Relaxed point defects in AlGaP2 (P-4m2)

Each is one defect in a periodic cell, named by the atoms that it adds and removes. Nearby atoms may have rearranged, and its site needn't be the most stable one. Unless it was free, the lattice is the bulk crystal's, which may come from another functional.

One P vacancy (Al12Ga12P23, charge +3), relaxed in r2SCAN:
47
Lattice="-3.8668 -7.7337 -5.4628 3.8668 -7.7337 5.4628 -7.7337 3.8668 5.4628" pbc="T T T"
Ga -6.227 -5.799 -2.441
P -1.974 -11.613 -1.402
P -5.791 -7.766 -1.356
P -1.937 -7.773 -1.341
P -5.8 -3.832 -1.341
P -1.939 -3.826 -1.337
Al -3.885 -11.559 -0.005
Al -3.87 -7.708 0.031
Al -7.742 -3.882 0.041
Al -3.871 -3.894 0.037
P -7.707 -1.924 1.344
P -3.877 -9.655 1.355
P -0.016 -9.674 1.408
P -7.718 -5.817 1.357
P -3.849 -5.803 1.383
P -0.005 -5.804 1.373
P -3.874 -1.947 1.36
P -0.007 -1.935 1.393
Ga -5.819 -9.665 2.684
Ga -1.985 -9.645 2.734
Ga -9.638 -5.794 2.689
Ga -5.784 -5.781 2.717
Ga -1.971 -1.953 2.723
Ga -1.921 -5.798 2.75
Ga -5.769 -1.947 2.757
Ga -9.245 -1.93 3.036
P -5.752 -11.591 4.062
P -5.759 -7.755 4.074
P -1.93 -7.734 4.099
P 1.891 -7.726 4.067
P -5.806 -3.879 4.104
P -1.929 -3.863 4.089
P -5.796 0 4.092
Al -7.733 -7.322 5.146
Al -7.729 3.449 5.137
Al -3.86 -3.865 5.439
Al -0.016 -7.775 5.466
Al -3.849 -7.71 5.466
Al -7.71 -3.863 5.491
Al -7.704 -0.015 5.485
Al -3.883 -0.018 5.473
P -3.863 -5.79 6.805
P -0.014 -5.8 6.77
P -3.868 -1.947 6.808
Ga -5.783 -1.939 8.146
Ga -5.771 -5.81 8.153
Ga -1.947 -5.827 8.168

One P vacancy (Al12Ga12P23, charge -3), loosely relaxed in r2SCAN:
47
Lattice="-3.8668 -7.7337 -5.4628 3.8668 -7.7337 5.4628 -7.7337 3.8668 5.4628" pbc="T T T"
Ga -5.576 -6.032 -3.035
Ga -2.163 -5.948 -3.038
Ga -1.991 -9.657 -2.745
P -5.752 -4.017 -1.484
P -1.948 -11.592 -1.396
P -1.933 -3.945 -1.443
P -5.826 -7.784 -1.329
P -1.922 -7.757 -1.348
Al -7.679 -3.876 -0.078
Al -3.853 -3.885 -0.071
Al -3.864 -7.772 -0.019
Al -0.018 -7.818 0.008
Al -7.732 -7.741 0.027
Al -0.043 -3.78 -0.01
Al -0.033 -14.582 0.501
P 0.032 -9.826 1.327
P -3.862 -5.809 1.331
P -0.011 -5.805 1.331
P -7.663 -1.957 1.329
P -3.842 -1.949 1.339
P -0.015 -1.726 1.304
P -3.86 -9.699 1.355
P -7.735 -5.786 1.361
Ga -1.896 -9.759 2.703
Ga -5.784 -5.774 2.72
Ga -1.932 -5.839 2.713
Ga -5.782 -1.899 2.716
Ga -1.886 -1.944 2.723
Ga -5.774 -9.681 2.772
Ga 1.914 -9.637 2.815
Ga 1.893 -5.831 2.764
P -1.922 -7.786 4.07
P -5.772 -7.695 4.073
P -1.936 -3.903 4.089
P -5.797 -3.845 4.106
P -5.807 0.033 4.119
P 2.013 -7.668 4.23
P -5.897 -11.499 4.265
Al -7.715 -8.096 5.41
Al -3.847 -7.748 5.468
Al 0.004 -7.706 5.468
Al -3.865 -3.872 5.48
Al 0.004 -3.916 5.465
P -3.886 -5.796 6.854
P -0.079 -5.803 6.873
P -3.878 -1.945 6.852
Ga -1.978 -5.691 8.285

One P vacancy (Al12Ga12P23, charge +1), loosely relaxed in r2SCAN:
47
Lattice="-3.8668 -7.7337 -5.4628 3.8668 -7.7337 5.4628 -7.7337 3.8668 5.4628" pbc="T T T"
Ga -5.83 -5.807 -2.725
P -1.962 -7.755 -1.379
P -5.779 -7.747 -1.389
P -5.775 -3.868 -1.391
P -1.966 -3.856 -1.377
P -1.923 -11.623 -1.347
Al 0.011 -15.426 0.022
Al 0.009 -11.623 0.013
Al -3.874 -7.737 0.012
Al -7.723 -3.897 -0.019
Al -3.878 -3.879 0.018
P -7.736 -1.945 1.323
P -3.86 -9.671 1.358
P 0.008 -9.694 1.383
P -7.733 -5.814 1.356
P -3.879 -5.813 1.375
P -0.006 -5.8 1.356
P -3.889 -1.935 1.356
P -0.009 -1.909 1.365
Ga -5.793 -9.661 2.716
Ga -1.934 -9.655 2.73
Ga -9.661 -5.819 2.722
Ga -5.819 -5.814 2.742
Ga -1.936 -5.801 2.725
Ga -1.952 -1.95 2.722
Ga -9.621 -1.942 2.743
Ga -5.812 -1.948 2.744
P -5.797 -11.57 4.11
P -5.794 -7.76 4.12
P -1.926 -7.731 4.091
P 1.943 -7.704 4.121
P -5.803 -3.882 4.099
P -1.932 -3.871 4.087
P -5.799 -0.001 4.086
Al -7.735 -3.869 5.442
Al -0.005 -3.856 5.449
Al -7.734 -0.003 5.432
Al -3.865 0.003 5.444
Al -3.85 -7.726 5.458
Al -0.007 -7.739 5.46
Al -3.861 -3.861 5.453
P -3.852 -5.793 6.818
P 0.004 -5.791 6.804
P -3.857 -1.929 6.808
Ga -5.771 -5.782 8.2
Ga -1.939 -5.791 8.215
Ga -5.794 -1.929 8.176

One P vacancy (Al12Ga12P23, charge -1), loosely relaxed in r2SCAN:
47
Lattice="-3.8668 -7.7337 -5.4628 3.8668 -7.7337 5.4628 -7.7337 3.8668 5.4628" pbc="T T T"
Al -3.822 -7.411 -5.148
Ga -5.679 -5.769 -3.159
Ga -1.902 -9.696 -2.681
P -5.775 -7.65 -1.495
P -5.776 -3.943 -1.484
P -1.93 -7.705 -1.423
P -1.941 -3.955 -1.447
P -1.898 -11.638 -1.265
Al -3.875 -7.717 -0.068
Al -3.87 -3.902 -0.063
Al -0.018 -7.759 -0.021
Al -7.681 -7.712 -0.046
Al -7.667 -3.894 -0.048
Al -0.043 -11.873 0.278
P -3.89 -9.644 1.335
P -7.59 -1.968 1.316
P -3.829 -1.949 1.312
P -0.006 -9.729 1.41
P -7.718 -5.817 1.367
P -3.899 -5.819 1.365
P 0.007 -5.802 1.372
P 0.032 -1.868 1.378
Ga -9.769 -2.008 2.328
Ga -1.963 -9.673 2.731
Ga -1.949 -5.797 2.711
Ga -5.735 -1.948 2.722
Ga -1.917 -1.914 2.717
Ga -5.791 -9.664 2.766
Ga 1.924 -9.65 2.823
Ga -5.824 -5.846 2.786
Ga 1.95 -5.795 2.766
P -1.949 -7.725 4.077
P -5.789 -3.881 4.115
P -1.957 -3.855 4.077
P -5.788 -0.007 4.106
P -5.844 -11.552 4.198
P -5.861 -7.792 4.219
P 2.002 -7.675 4.224
Al -7.752 0.006 5.426
Al -3.851 -7.748 5.487
Al -0.03 -7.702 5.466
Al -3.866 -3.866 5.489
Al -0.045 -3.873 5.462
P -0.149 -5.78 6.828
P -3.848 -1.911 6.821
P -3.911 -5.797 6.859
Ga -2.012 -5.769 8.263

One P vacancy (Al12Ga12P23, charge -2, atomic moments summing to 0.4 μB), relaxed in r2SCAN:
47
Lattice="-3.8668 -7.7337 -5.4628 3.8668 -7.7337 5.4628 -7.7337 3.8668 5.4628" pbc="T T T"
Ga -5.653 -6.003 -3.085
Ga -1.95 -9.673 -2.715
P -5.759 -4.021 -1.511
P -1.936 -3.948 -1.461
P -5.822 -7.759 -1.375
P -1.931 -7.726 -1.388
P -1.918 -11.618 -1.335
Al -7.675 -3.89 -0.081
Al -3.861 -3.901 -0.083
Al -3.871 -7.756 -0.04
Al -0.02 -7.776 -0.012
Al -7.726 -7.738 0.009
Al -0.038 -3.804 -0.022
Al -0.046 -14.786 0.528
P -3.87 -9.683 1.347
P -3.875 -5.815 1.336
P -0.002 -5.793 1.347
P -7.623 -1.965 1.312
P -3.835 -1.958 1.321
P 0.01 -1.776 1.343
P 0.02 -9.767 1.361
P -7.731 -5.798 1.361
Ga -9.819 -2.046 2.367
Ga -1.925 -9.739 2.715
Ga -5.798 -5.789 2.731
Ga -1.94 -5.826 2.707
Ga -5.757 -1.916 2.715
Ga -1.898 -1.946 2.722
Ga -5.778 -9.683 2.771
Ga 1.925 -9.629 2.82
Ga 1.918 -5.822 2.763
P -1.926 -7.769 4.064
P -5.775 -7.722 4.107
P -5.792 -3.854 4.106
P -1.94 -3.895 4.085
P -5.807 0.019 4.115
P 2.005 -7.659 4.239
P -5.903 -11.503 4.269
Al -7.692 -7.987 5.506
Al -3.833 -7.744 5.474
Al -0.016 -7.707 5.47
Al -3.863 -3.869 5.481
Al -0.013 -3.904 5.469
P -3.865 -1.936 6.844
P -3.895 -5.794 6.855
P -0.123 -5.795 6.864
Ga -2.008 -5.707 8.295

One Ga vacancy (Al12Ga11P24, charge -3), relaxed in r2SCAN:
47
Lattice="-3.8668 -7.7337 -5.4628 3.8668 -7.7337 5.4628 -7.7337 3.8668 5.4628" pbc="T T T"
Ga -5.713 -5.799 -2.811
Ga -1.934 -9.583 -2.654
P -1.934 -11.597 -1.379
P -5.785 -7.716 -1.358
P -1.933 -7.642 -1.41
P -1.925 -3.958 -1.414
P -5.783 -3.892 -1.367
Al -3.779 -3.832 -0.051
Al -0.03 -15.382 0.049
Al -3.858 -11.607 0.001
Al -3.782 -7.752 -0.041
Al -0.088 -7.769 -0.034
Al -7.737 -7.709 -0.013
Al -7.701 -3.783 0.034
Al -0.09 -3.816 -0.029
Al -0.026 -11.69 0.053
P -3.868 -5.792 1.336
P 0.002 -5.792 1.322
P 0.113 -13.54 1.425
P -3.887 -9.672 1.375
P 0.012 -9.688 1.359
P -7.743 -5.781 1.359
P -7.829 -1.932 1.414
P -3.868 -1.925 1.379
P 0.031 -1.905 1.37
Ga -1.918 -9.689 2.733
Ga -5.8 -5.8 2.727
Ga -1.928 -5.796 2.701
Ga 1.905 -5.799 2.731
Ga -5.878 -1.914 2.662
Ga -1.912 -1.904 2.718
Ga 1.913 -9.75 2.809
Ga -5.811 -9.673 2.761
P -5.809 -11.606 4.129
P -5.806 -7.729 4.12
P -1.934 -7.72 4.086
P 1.932 -7.737 4.079
P -5.824 -3.853 4.095
P -1.938 -3.859 4.096
P -5.825 0.005 4.113
Al -3.85 -7.813 5.507
Al 0.008 -7.734 5.459
Al -3.89 -3.879 5.459
P -3.897 -5.811 6.824
P -0.018 -5.803 6.835
P -3.878 -1.927 6.815
Ga -1.96 -5.793 8.201

One Ga vacancy (Al12Ga11P24, charge -2, atomic moments summing to 0.5 μB), relaxed in r2SCAN:
47
Lattice="-3.8668 -7.7337 -5.4628 3.8668 -7.7337 5.4628 -7.7337 3.8668 5.4628" pbc="T T T"
Ga -5.729 -5.799 -2.814
Ga -1.93 -9.575 -2.704
P -1.933 -11.578 -1.381
P -5.793 -7.716 -1.366
P -1.937 -7.646 -1.367
P -5.811 -3.888 -1.377
P -1.93 -3.884 -1.333
Al -0.012 -15.371 0.047
Al -0.025 -11.697 0.041
Al -0.052 -7.753 -0.02
Al -7.733 -7.711 -0.012
Al -3.824 -7.744 -0.022
Al -3.862 -3.867 -0.02
Al -0.009 -3.851 -0.006
Al -7.716 -3.771 0.04
P -0.002 -9.695 1.342
P 0.012 -5.802 1.346
P 0.114 -13.529 1.447
P -3.884 -9.678 1.368
P -7.738 -5.773 1.353
P -3.881 -5.805 1.36
P -7.845 -1.922 1.438
P -3.859 -1.93 1.364
P 0.017 -1.899 1.354
Ga -5.873 -1.931 2.649
Ga -1.924 -9.683 2.728
Ga 1.923 -9.732 2.726
Ga -5.813 -5.807 2.744
Ga -1.93 -5.797 2.711
Ga 1.926 -5.798 2.735
Ga -1.916 -1.911 2.721
Ga -5.808 -9.67 2.754
P -5.805 -11.602 4.124
P 1.945 -7.755 4.089
P -5.808 -7.737 4.121
P -1.936 -7.727 4.081
P -5.819 -3.853 4.095
P -1.939 -3.86 4.093
P -5.801 -0.005 4.089
Al 0.003 -7.739 5.448
Al -3.851 -7.823 5.497
Al -3.886 -3.873 5.455
Al 0.005 -3.875 5.457
P -3.879 -5.818 6.806
P -0.018 -5.809 6.825
P -3.873 -1.926 6.815
Ga -1.952 -5.789 8.198

One Al vacancy (Al11Ga12P24, charge -3), relaxed in r2SCAN:
47
Lattice="-3.8668 -7.7337 -5.4628 3.8668 -7.7337 5.4628 -7.7337 3.8668 5.4628" pbc="T T T"
Ga -2.025 -9.709 -2.776
Ga -5.709 -5.772 -2.794
Ga -2.028 -5.749 -2.774
P -1.915 -11.625 -1.358
P -5.799 -7.734 -1.39
P -1.937 -7.728 -1.407
P -5.796 -3.862 -1.343
P -1.903 -3.843 -1.349
Al -7.803 -3.859 -0.069
Al -3.861 -7.734 -0.034
Al -0.031 -7.736 -0.014
Al -3.845 -3.842 -0.009
Al -0.012 -11.672 0.077
Al 0.005 -3.799 0.074
P 0.007 -13.643 1.282
P -3.868 -9.66 1.339
P -0.006 -9.665 1.341
P -7.755 -5.792 1.349
P -0.003 -5.806 1.342
P 0.005 -1.829 1.282
P -3.873 -5.799 1.354
P -7.756 -1.939 1.363
P -3.854 -1.917 1.364
Ga -1.932 -9.674 2.724
Ga -5.825 -5.823 2.726
Ga -1.925 -5.807 2.731
Ga -1.838 -1.959 2.678
Ga -5.805 -1.911 2.719
Ga -5.784 -9.759 2.783
Ga 1.903 -9.581 2.792
Ga 1.908 -5.895 2.796
P -5.826 -7.752 4.105
P -1.951 -7.74 4.109
P -5.806 -3.868 4.093
P -1.946 -3.878 4.119
P -5.807 0.015 4.103
P -5.911 -11.602 4.18
P 2.057 -7.742 4.186
Al 0.076 -7.736 5.385
Al -3.891 -7.729 5.476
Al -3.876 -3.878 5.493
Al 0.021 -3.892 5.462
Al -3.859 -0.008 5.458
P 0.02 -5.829 6.812
P -3.873 -1.935 6.841
P -3.871 -5.808 6.856
Ga -1.893 -5.712 8.238

One Al vacancy (Al11Ga12P24, charge -2, atomic moments summing to 0.5 μB), relaxed in r2SCAN:
47
Lattice="-3.8668 -7.7337 -5.4628 3.8668 -7.7337 5.4628 -7.7337 3.8668 5.4628" pbc="T T T"
Ga -1.992 -9.691 -2.753
Ga -5.778 -5.799 -2.759
Ga -1.96 -5.789 -2.741
P -1.934 -11.634 -1.382
P -5.815 -7.736 -1.363
P -1.925 -7.739 -1.372
P -5.789 -3.864 -1.357
P -1.919 -3.837 -1.369
Al -7.797 -3.868 -0.076
Al -3.866 -7.732 -0.017
Al -0.006 -7.74 -0.005
Al -3.849 -3.85 -0.006
Al 0.004 -3.78 0.019
P -3.865 -9.666 1.337
P 0.009 -9.698 1.344
P -0.001 -5.781 1.336
P -0.001 -1.823 1.337
P 0.004 -13.591 1.368
P -7.757 -5.791 1.352
P -3.874 -5.797 1.359
P -7.744 -1.944 1.352
P -3.855 -1.918 1.358
Ga -1.928 -9.679 2.71
Ga -5.827 -5.814 2.722
Ga -1.923 -5.809 2.724
Ga -5.802 -1.913 2.715
Ga -1.877 -1.944 2.709
Ga -5.78 -9.768 2.768
Ga 1.919 -9.572 2.782
Ga 1.907 -5.901 2.777
P -5.806 -7.759 4.082
P -1.954 -7.747 4.096
P -5.799 -3.864 4.089
P -1.945 -3.882 4.11
P -5.803 0.022 4.09
P -5.913 -11.594 4.19
P 2.049 -7.733 4.193
Al 0.061 -7.739 5.378
Al -7.74 -7.805 5.452
Al -3.885 -7.727 5.472
Al -3.874 -3.876 5.489
Al 0.015 -3.888 5.458
Al -3.879 -0.011 5.475
P 0.002 -5.829 6.804
P -3.875 -1.94 6.842
P -3.866 -5.808 6.852
Ga -1.901 -5.703 8.236

One interstitial P atom (Al12Ga12P25, charge +1), loosely relaxed in r2SCAN:
49
Lattice="-3.8668 -7.7337 -5.4628 3.8668 -7.7337 5.4628 -7.7337 3.8668 5.4628" pbc="T T T"
Ga -5.781 -5.92 -2.754
P -1.928 -11.585 -1.368
P -1.907 -7.704 -1.386
P -5.646 -3.94 -1.428
P -5.786 -7.791 -1.336
P -1.881 -3.836 -1.297
Al -3.848 -11.616 0.011
Al -7.711 -7.69 0.03
Al -3.82 -7.709 -0.021
Al -3.804 -3.881 0.039
Al -7.536 -3.815 -0.019
Al 0.018 -3.958 0.056
Al -0.592 -0.47 0.235
P -10.146 -3.507 0.456
P 0.162 -13.483 1.296
P 0.012 -9.696 1.345
P -3.794 -9.644 1.301
P 0.01 -5.876 1.398
P -7.715 -5.751 1.356
P -3.848 -5.806 1.375
P -3.865 -1.951 1.411
P -7.641 -1.871 1.376
P -0.152 -2.229 1.609
Ga -5.727 -9.484 2.614
Ga -1.904 -9.712 2.717
Ga 1.913 -9.715 2.734
Ga -9.668 -5.757 2.714
Ga -5.783 -5.73 2.735
Ga -1.93 -5.854 2.757
Ga -9.541 -1.862 2.795
Ga -5.771 -1.855 2.789
Ga -2.06 -2.083 2.924
P -5.491 -11.416 3.903
P 1.792 -7.749 4.046
P -1.961 -7.795 4.098
P -5.763 -7.661 4.083
P -5.784 -3.816 4.116
P -1.978 -3.998 4.224
P -5.786 0.071 4.167
Al -7.71 -7.692 5.385
Al -0.08 -7.763 5.489
Al -3.856 -7.696 5.483
Al -7.716 -3.894 5.46
Al -3.902 -3.878 5.537
P 0.012 -5.82 6.834
P -3.855 -1.902 6.837
P -3.882 -5.794 6.885
Ga -1.935 -5.77 8.221
Ga -5.777 -1.893 8.203

One interstitial P atom (Al12Ga12P25, charge -1), loosely relaxed in r2SCAN:
49
Lattice="-3.8668 -7.7337 -5.4628 3.8668 -7.7337 5.4628 -7.7337 3.8668 5.4628" pbc="T T T"
Ga -1.919 -9.669 -2.697
Ga -5.92 -5.691 -2.545
P -1.897 -7.707 -1.379
P -1.922 -11.622 -1.337
P -5.807 -7.702 -1.282
P -1.921 -3.868 -1.315
P -5.799 -3.765 -1.215
Al 0.012 -7.749 0.024
Al -3.806 -7.646 -0.022
Al -0.004 -3.878 0.047
Al -3.844 -11.598 0.05
Al -7.726 -7.703 0.072
Al -7.815 -3.769 0.074
Al -3.832 -3.816 0.056
Al -0.31 -0.009 0.3
P -3.765 -9.573 1.278
P 0.014 -9.708 1.358
P -7.745 -5.75 1.379
P -3.845 -5.755 1.389
P 0.01 -5.819 1.396
P -3.851 -1.908 1.44
P -0.049 -2.003 1.48
P -7.664 -1.854 1.46
P -0.156 -13.47 1.572
Ga -5.726 -9.641 2.613
Ga 1.935 -9.718 2.739
Ga -9.667 -1.914 2.725
Ga -1.907 -9.663 2.75
Ga -5.795 -5.758 2.752
Ga -1.922 -5.788 2.772
Ga 1.949 -5.819 2.78
Ga -5.78 -1.885 2.82
Ga -1.958 -1.933 2.849
P -5.11 -11.789 3.4
P -5.803 -7.729 4.046
P 1.91 -7.793 4.09
P -1.934 -7.729 4.111
P -5.79 -3.846 4.125
P -1.932 -3.877 4.18
P -5.788 0.013 4.178
P -6.127 -10.766 5.031
Al -3.895 -7.772 5.431
Al 0.01 -7.779 5.448
Al -7.712 -7.826 5.481
Al -3.876 -3.878 5.502
P -3.928 -5.858 6.773
P 0.047 -5.867 6.78
P -3.872 -1.943 6.85
Ga -1.982 -6.017 8.03

One interstitial P atom (Al12Ga12P25, charge -3), loosely relaxed in r2SCAN:
49
Lattice="-3.8668 -7.7337 -5.4628 3.8668 -7.7337 5.4628 -7.7337 3.8668 5.4628" pbc="T T T"
Ga -1.924 -5.808 -2.696
Ga -5.909 -5.802 -2.529
P -1.86 -11.639 -1.294
P -1.918 -7.763 -1.293
P -1.921 -3.833 -1.335
P -5.831 -7.779 -1.237
P -5.923 -3.824 -1.247
Al -8.038 -3.699 -0.061
Al -3.876 -3.813 -0.021
Al -3.815 -11.648 0.06
Al -3.86 -7.757 0.072
Al -7.739 -7.722 0.13
Al 0.008 -3.854 0.05
P -7.801 -5.657 1.289
P -3.814 -5.734 1.304
P 0.049 -9.757 1.352
P -3.871 -9.703 1.418
P 0.008 -5.823 1.41
P -3.827 -1.944 1.421
P 0.047 -1.894 1.39
P -7.589 -1.933 1.55
P -0.17 -13.552 1.598
Ga -5.819 -5.496 2.536
Ga -1.893 -9.718 2.736
Ga -5.82 -9.709 2.843
Ga -9.625 -5.828 2.789
Ga -1.941 -5.842 2.776
Ga 1.952 -5.833 2.801
Ga -1.881 -1.933 2.772
Ga -5.716 -1.947 2.876
P -5.836 -7.364 3.747
P -5.869 -12.033 3.795
P -1.981 -7.796 4.131
P 2.005 -7.778 4.136
P -1.89 -3.893 4.144
P -5.741 -3.839 4.17
P -5.764 -0.071 4.194
P -5.873 -9.68 5.195
Al -4.127 -7.929 5.339
Al -7.541 -11.503 5.442
Al -7.511 -7.881 5.423
Al 0.033 -7.797 5.441
Al -7.695 -3.916 5.508
Al -3.825 -3.932 5.528
P -3.916 -5.98 6.692
P 0.026 -5.905 6.815
P -3.866 -1.977 6.881
Ga -1.988 -6.148 8.011
Ga -5.737 -5.808 8.176

One interstitial Ga atom (Al12Ga13P24, charge +3), relaxed in r2SCAN:
49
Lattice="-3.8668 -7.7337 -5.4628 3.8668 -7.7337 5.4628 -7.7337 3.8668 5.4628" pbc="T T T"
Ga -1.947 -9.668 -2.726
Ga -5.915 -5.815 -2.643
Ga -1.941 -5.803 -2.571
P -1.961 -11.605 -1.392
P -5.788 -7.758 -1.37
P -5.76 -3.857 -1.382
P -1.931 -7.769 -1.342
P -1.926 -3.836 -1.341
Al -0.104 -11.506 0.001
Al -7.714 -7.743 -0.011
Al -3.869 -7.734 0.002
Al -0.009 -7.72 0.023
Al -7.634 -3.952 0.005
Al -3.855 -3.879 0.018
Al -0.001 -3.875 0.02
Al -0.095 -0.092 -0.001
P -3.837 -9.67 1.344
P -3.858 -1.935 1.349
P -0.007 -13.534 1.357
P -0.003 -9.642 1.383
P -7.745 -5.837 1.378
P -3.846 -5.815 1.364
P -0.002 -5.796 1.363
P -0.002 -1.956 1.381
P -7.726 -1.935 1.366
Ga -5.802 -9.661 2.577
Ga -5.783 -5.684 2.644
Ga -1.934 -9.651 2.73
Ga 1.916 -9.665 2.744
Ga -1.917 -5.786 2.734
Ga 1.917 -5.798 2.72
Ga -1.936 -1.954 2.73
Ga -5.668 -1.939 2.817
P -5.793 -11.594 4.11
P -5.806 -7.734 4.111
P -1.908 -7.726 4.078
P 1.91 -7.726 4.074
P -5.811 -3.876 4.122
P -1.938 -3.869 4.093
P -5.803 0.004 4.115
Al -3.848 -3.86 5.449
Al -0.012 -3.855 5.439
Ga -5.8 -9.663 5.471
Al 0.001 -7.74 5.458
Al -3.77 -7.645 5.462
P -3.883 -5.763 6.847
P 0.007 -5.788 6.804
P -3.902 -1.935 6.804
Ga -1.925 -5.911 8.113

One interstitial Ga atom (Al12Ga13P24, charge +1), relaxed in r2SCAN:
49
Lattice="-3.8668 -7.7337 -5.4628 3.8668 -7.7337 5.4628 -7.7337 3.8668 5.4628" pbc="T T T"
Ga -5.827 -5.817 -2.731
Ga -1.942 -9.895 -2.585
Ga -1.943 -5.591 -2.587
P -5.823 -7.73 -1.354
P -1.95 -7.748 -1.351
P -5.756 -3.862 -1.407
P -1.959 -11.755 -1.261
P -1.946 -3.726 -1.261
Al -7.658 -3.854 -0.079
Al -3.9 -7.733 0.01
Al 0.014 -3.86 0.039
Al -3.9 -3.846 0.047
P -0.022 -9.671 1.339
P -0.01 -13.537 1.386
P -3.878 -9.668 1.354
P -7.738 -5.817 1.375
P -3.88 -5.798 1.36
P -0.033 -5.805 1.355
P -7.743 -1.894 1.379
P -3.894 -1.92 1.385
P -0.02 -1.95 1.402
Ga -9.677 -3.879 1.481
Ga -5.82 -9.658 2.7
Ga -1.944 -9.651 2.712
Ga 1.902 -9.642 2.699
Ga -5.798 -5.804 2.743
Ga -1.956 -5.805 2.738
Ga 1.903 -5.835 2.703
Ga -5.81 -1.915 2.761
Ga -1.969 -1.937 2.764
P -5.808 -11.596 4.051
P -5.818 -7.744 4.091
P -1.957 -7.741 4.096
P 1.857 -7.74 4.064
P -5.81 -3.865 4.09
P -1.954 -3.878 4.106
P -5.824 0.012 4.117
Al 3.773 -7.741 5.374
Al -7.718 -7.751 5.48
Al -3.889 -7.714 5.451
Al -0.043 -7.742 5.469
Al -7.725 -3.869 5.458
Al -3.887 -3.866 5.463
Al -0.057 -3.893 5.507
Al -3.888 -0.011 5.462
P -3.894 -5.796 6.821
P -0.027 -5.827 6.842
P -3.897 -1.935 6.821
Ga -1.96 -5.819 8.182

One interstitial Ga atom (Al12Ga13P24, charge +2, atomic moments summing to 0.6 μB), relaxed in r2SCAN:
49
Lattice="-3.8668 -7.7337 -5.4628 3.8668 -7.7337 5.4628 -7.7337 3.8668 5.4628" pbc="T T T"
Ga -5.827 -5.831 -2.727
Ga -1.941 -9.884 -2.572
Ga -1.942 -5.601 -2.583
P -1.949 -7.744 -1.353
P -5.726 -3.863 -1.427
P -1.96 -11.748 -1.263
P -5.829 -7.725 -1.343
P -1.938 -3.734 -1.272
Al -7.619 -3.865 -0.114
Al -3.913 -7.735 0.017
Al -3.888 -3.851 0.05
P -0.028 -9.672 1.34
P 0.004 -13.559 1.379
P -3.882 -9.67 1.362
P -7.756 -5.794 1.373
P -3.883 -5.8 1.359
P -0.043 -5.8 1.36
P -7.755 -1.934 1.367
P -3.891 -1.919 1.379
P -0.005 -1.918 1.398
Ga -9.671 -3.881 1.471
Ga -5.816 -9.644 2.717
Ga -1.947 -9.639 2.709
Ga 1.902 -9.644 2.688
Ga -5.793 -5.781 2.747
Ga -1.965 -5.804 2.745
Ga 1.898 -5.832 2.695
Ga -5.803 -1.95 2.764
Ga -1.977 -1.921 2.775
P -5.81 -11.601 4.089
P -5.824 -7.727 4.083
P -1.967 -7.741 4.1
P 1.831 -7.741 4.057
P -5.801 -3.869 4.109
P -1.947 -3.87 4.098
P -5.825 -0.011 4.104
Al 3.738 -7.739 5.348
Al -3.901 -7.715 5.443
Al -7.711 -7.745 5.474
Al -0.061 -7.735 5.477
Al -7.715 -3.865 5.464
Al -3.87 -3.864 5.469
Al -0.062 -3.885 5.507
Al -7.709 0.004 5.495
Al -3.902 -0.017 5.461
P -3.885 -5.801 6.828
P -0.024 -5.816 6.847
P -3.891 -1.934 6.833
Ga -1.958 -5.835 8.197

One interstitial Al atom (Al13Ga12P24, charge +3), relaxed in r2SCAN:
49
Lattice="-3.8668 -7.7337 -5.4628 3.8668 -7.7337 5.4628 -7.7337 3.8668 5.4628" pbc="T T T"
Ga -1.948 -9.693 -2.716
Ga -5.895 -5.832 -2.648
Ga -1.935 -5.829 -2.57
P -1.961 -11.629 -1.38
P -5.785 -7.771 -1.362
P -5.758 -3.881 -1.37
P -1.933 -7.789 -1.334
P -1.927 -3.868 -1.331
Al -0.103 -11.525 0.009
Al -3.87 -7.754 0.014
Al -0.009 -7.742 0.031
Al -7.63 -3.98 0.016
Al -3.854 -3.901 0.032
Al 0 -3.9 0.03
Al -0.095 -0.12 0.007
P 0.007 -13.557 1.351
P -3.839 -9.689 1.359
P -0.004 -9.664 1.393
P -7.741 -5.859 1.394
P -3.845 -5.837 1.379
P -0.002 -5.821 1.374
P -7.733 -1.957 1.363
P -3.856 -1.955 1.361
P -0.004 -1.98 1.39
Ga -5.8 -9.684 2.597
Ga -1.934 -9.674 2.744
Ga -1.915 -5.806 2.747
Ga 1.919 -5.823 2.73
Ga -5.78 -5.717 2.669
Ga -1.936 -1.97 2.746
Ga 1.916 -9.695 2.755
Ga -5.677 -1.955 2.818
P -5.79 -11.611 4.133
P -5.8 -7.763 4.136
P 1.91 -7.753 4.084
P -1.906 -7.747 4.091
P -5.81 -3.892 4.131
P -1.936 -3.888 4.105
P -5.801 -0.015 4.128
Al -5.798 -9.683 5.48
Al 0.002 -7.76 5.472
Al -3.765 -7.66 5.476
Al -3.847 -3.879 5.461
Al -0.011 -3.874 5.453
Al -3.843 -0.03 5.463
P 0.011 -5.807 6.816
P -3.897 -1.955 6.819
P -3.882 -5.782 6.861
Ga -1.921 -5.921 8.132
